Relaxed surfaces of NiAs2Cs4 (R-3m)

Miller indices refer to the conventional cell with roughly a = 6.2 Å, c = 28.2 Å. A slab's termination, or an adsorbate's site, needn't be the most stable one. Unless it was free, the lattice is the bulk crystal's, which may come from another functional.

A (10-11) slab (8 As, 16 Cs and 4 Ni atoms), relaxed in r2SCAN:
28
Lattice="10.0713 0 0 -3.7796 11.7463 0 0 0 25.5003" pbc="T T F"
Cs 6.558 5.343 8.207
Cs 4.668 11.216 8.207
Cs 2.714 0.871 9.012
Cs 0.824 6.744 9.012
As 6.111 1.958 9.815
As 4.222 7.831 9.815
Ni 8.218 2.643 10.07
Ni 6.329 8.516 10.07
As 0.239 3.319 10.406
As -1.651 9.193 10.406
Cs 3.664 4.416 11.33
Cs 1.774 10.289 11.33
Cs 7.851 5.769 12.015
Cs 5.961 11.642 12.015
Cs 6.622 2.129 13.486
Cs 4.733 8.002 13.486
Cs 0.738 3.482 14.17
Cs -1.152 9.355 14.17
As 4.163 4.578 15.095
As 2.273 10.451 15.095
Ni 6.255 5.255 15.431
Ni 4.365 11.128 15.431
As 0.18 0.066 15.685
As -1.709 5.939 15.685
Cs 3.578 1.154 16.489
Cs 1.688 7.027 16.489
Cs 7.915 2.555 17.293
Cs 6.025 8.428 17.293

A (0001) slab (8 As, 16 Cs and 4 Ni atoms), relaxed in r2SCAN:
28
Lattice="6.1697 0 0 0 10.6862 0 0 0 32.774" pbc="T T F"
Cs 0 0.014 8.205
Cs 3.085 5.357 8.205
As 0 3.576 9.44
As 3.085 8.92 9.44
Cs 3.085 1.796 10.727
Cs 0 7.139 10.727
Ni 0 3.575 11.665
Ni 3.085 8.918 11.665
Cs 0 0.01 12.709
Cs 3.085 5.353 12.709
As 0 3.571 13.893
As 3.085 8.914 13.893
Cs 3.085 1.791 15.175
Cs 0 7.134 15.175
Cs 0 3.552 17.599
Cs 3.085 8.895 17.599
As 3.085 1.772 18.881
As 0 7.115 18.881
Cs 3.085 5.333 20.065
Cs 0 10.676 20.065
Ni 3.085 1.768 21.109
Ni 0 7.111 21.109
Cs 0 3.547 22.047
Cs 3.085 8.891 22.047
As 3.085 1.767 23.334
As 0 7.11 23.334
Cs 3.085 5.329 24.569
Cs 0 10.672 24.569

A (20-25) slab (20 As, 40 Cs and 10 Ni atoms), relaxed in r2SCAN:
70
Lattice="12.3394 0 0 3.0848 20.8392 0 0 0 30.1131" pbc="T T F"
Cs 3.043 4.652 8.197
Cs 9.212 4.652 8.197
As 6.13 6.458 9.443
As 12.3 6.458 9.443
Cs 3.102 0.539 10.163
Cs 9.272 0.539 10.163
Ni 6.154 4.393 10.259
Ni 12.323 4.393 10.259
Cs 3.05 8.317 10.255
Cs 9.22 8.317 10.255
Cs 3.093 16.402 10.563
Cs 9.263 16.402 10.563
As 6.189 2.378 11.205
As 12.359 2.378 11.205
As 6.179 18.14 11.805
As 12.349 18.14 11.805
Cs 3.091 4.312 12.304
Cs 9.26 4.312 12.304
Cs 3.071 12.248 12.592
Cs 9.241 12.248 12.592
Ni 6.173 16.062 12.595
Ni 12.343 16.062 12.595
Cs 3.097 20.037 12.912
Cs 9.266 20.037 12.912
Cs 6.157 6.909 13.051
Cs 12.326 6.909 13.051
As 6.161 14.026 13.486
As 12.331 14.026 13.486
As 3.067 8.832 14.031
As 9.237 8.832 14.031
Cs 3.083 16.007 14.629
Cs 9.253 16.007 14.629
Cs 6.185 2.984 14.952
Cs 12.354 2.984 14.952
Ni 3.085 6.85 15.057
Ni 9.255 6.85 15.057
Cs 6.155 10.715 15.161
Cs 12.324 10.715 15.161
Cs 6.172 18.532 15.484
Cs 12.341 18.532 15.484
As 3.102 4.868 16.082
As 9.272 4.868 16.082
As 3.094 20.513 16.627
As 9.263 20.513 16.627
Cs 6.183 6.79 17.062
Cs 12.352 6.79 17.062
Cs 6.158 14.502 17.201
Cs 12.328 14.502 17.201
Cs 3.098 1.451 17.522
Cs 9.268 1.451 17.522
Ni 3.082 18.477 17.518
Ni 9.251 18.477 17.518
Cs 3.079 9.388 17.809
Cs 9.249 9.388 17.809
As 3.076 16.398 18.308
As 9.245 16.398 18.308
As 6.15 11.321 18.908
As 12.32 11.321 18.908
Cs 6.162 18.137 19.55
Cs 12.331 18.137 19.55
Cs 3.119 5.382 19.858
Cs 9.289 5.382 19.858
Ni 6.186 9.306 19.854
Ni 12.355 9.306 19.854
Cs 3.068 13.16 19.95
Cs 9.237 13.16 19.95
As 6.21 7.242 20.67
As 12.379 7.242 20.67
Cs 3.127 9.048 21.916
Cs 9.297 9.048 21.916

A (01-12) slab (8 As, 16 Cs and 4 Ni atoms), relaxed in r2SCAN:
28
Lattice="6.1697 0 0 0 10.0713 0 0 0 35.5704" pbc="T T F"
Cs 0 1.263 8.432
Cs 3.085 6.919 8.754
As 0 4.412 9.825
Ni 0 6.55 10.381
As 0 8.721 10.821
Cs 3.085 4.522 11.743
Cs 0 1.83 12.649
Cs 3.085 8.961 12.942
Cs 0 6.133 13.91
As 3.085 2.253 14.659
Ni 3.085 4.385 15.299
As 3.085 6.502 15.973
Cs 0 2.9 16.677
Cs 3.085 9.903 17.434
Cs 0 7.098 18.136
Cs 3.085 4.015 18.891
As 0 0.425 19.603
Ni 0 2.543 20.272
As 0 4.677 20.904
Cs 3.085 0.785 21.668
Cs 0 8.033 22.634
Cs 3.085 5.089 22.915
Cs 0 2.416 23.818
As 3.085 8.25 24.762
Ni 3.085 0.352 25.189
As 3.085 2.492 25.733
Cs 0 10.053 26.818
Cs 3.085 5.631 27.144

A (1 0 -1 10) slab (12 As, 24 Cs and 6 Ni atoms), relaxed in r2SCAN with the first 24 atoms held:
42
Lattice="6.1697 0 0 0 20.1482 0 0 0 33.3699" pbc="T T F"
Cs 3.085 6.242 12.689
Ni 3.085 14.169 12.938
Cs 3.085 1.949 13.186
As 0 19.932 13.47
Cs 3.085 17.784 13.723
Cs 0 15.278 14.651
As 3.085 13.13 14.903
Cs 0 10.965 15.187
Ni 0 18.892 15.436
Cs 0 6.672 15.685
As 3.085 4.507 15.968
Cs 0 2.359 16.221
Cs 3.085 20.001 17.149
As 0 17.853 17.402
Cs 3.085 15.688 17.685
Ni 3.085 3.467 17.934
Cs 3.085 11.395 18.183
As 0 9.23 18.467
Cs 3.085 7.082 18.719
Cs 0 4.576 19.647
As 3.085 2.428 19.9
Cs 0 0.263 20.184
Ni 0 8.191 20.432
Cs 0 16.118 20.681
Cs 3.085 12.836 8.233
Cs 3.085 8.558 8.574
As 0 10.685 8.699
Ni 0 9.397 10.509
Cs 0 17.376 10.662
As 3.085 15.288 11.013
Cs 0 13.069 11.374
Cs 3.085 10.51 12.167
As 0 8.261 12.432
As 3.085 14.098 20.938
Cs 0 11.85 21.204
Cs 3.085 9.29 21.995
As 0 7.072 22.357
Cs 3.085 4.984 22.709
Ni 3.085 12.962 22.861
As 3.085 11.674 24.671
Cs 0 13.8 24.797
Cs 0 9.522 25.139

A (10-17) slab (16 As, 32 Cs and 8 Ni atoms), relaxed in r2SCAN with the first 16 atoms held:
56
Lattice="12.3394 0 0 -3.0848 15.6261 0 0 0 29.7803" pbc="T T F"
Ni 3.085 9.952 13.28
Ni 9.255 9.952 13.28
Cs 3.085 13.394 14.632
Cs 9.255 13.394 14.632
As 0 15.555 14.727
As 6.17 15.555 14.727
Cs 0 2.112 14.792
Cs 6.17 2.112 14.792
Cs 0 6.429 14.988
Cs 6.17 6.429 14.988
As 3.085 8.611 15.054
As 9.255 8.611 15.054
Cs 0 10.772 15.148
Cs 6.17 10.772 15.148
Ni 0 14.215 16.501
Ni 6.17 14.215 16.501
Cs 3.092 5.106 8.035
Cs 9.262 5.106 8.035
Cs 3.092 9.38 8.359
Cs 9.261 9.38 8.359
As 0.008 7.193 8.486
As 6.178 7.193 8.486
Ni 0.003 5.651 10.087
Ni 6.172 5.651 10.087
As 3.085 11.311 11.521
As 9.254 11.311 11.521
Cs 0 9.06 11.551
Cs 6.17 9.06 11.551
Cs 0 13.323 11.563
Cs 6.17 13.323 11.563
Cs 3.084 2.323 11.838
Cs 9.254 2.323 11.838
As 0.001 4.307 11.867
As 6.171 4.307 11.867
Cs 3.086 6.521 11.898
Cs 9.256 6.521 11.898
Cs 3.083 2.019 17.882
Cs 9.253 2.019 17.882
As -0.001 4.234 17.913
As 6.168 4.234 17.913
Cs 3.086 6.218 17.942
Cs 9.255 6.218 17.942
Cs 3.085 10.843 18.218
Cs 9.254 10.843 18.218
Cs 3.085 15.107 18.23
Cs 9.254 15.107 18.23
As 0 12.856 18.259
As 6.17 12.856 18.259
Ni -0.003 2.89 19.694
Ni 6.167 2.89 19.694
As -0.008 1.348 21.294
As 6.162 1.348 21.294
Cs -0.007 14.787 21.421
Cs 6.163 14.787 21.421
Cs 3.077 3.435 21.745
Cs 9.247 3.435 21.745
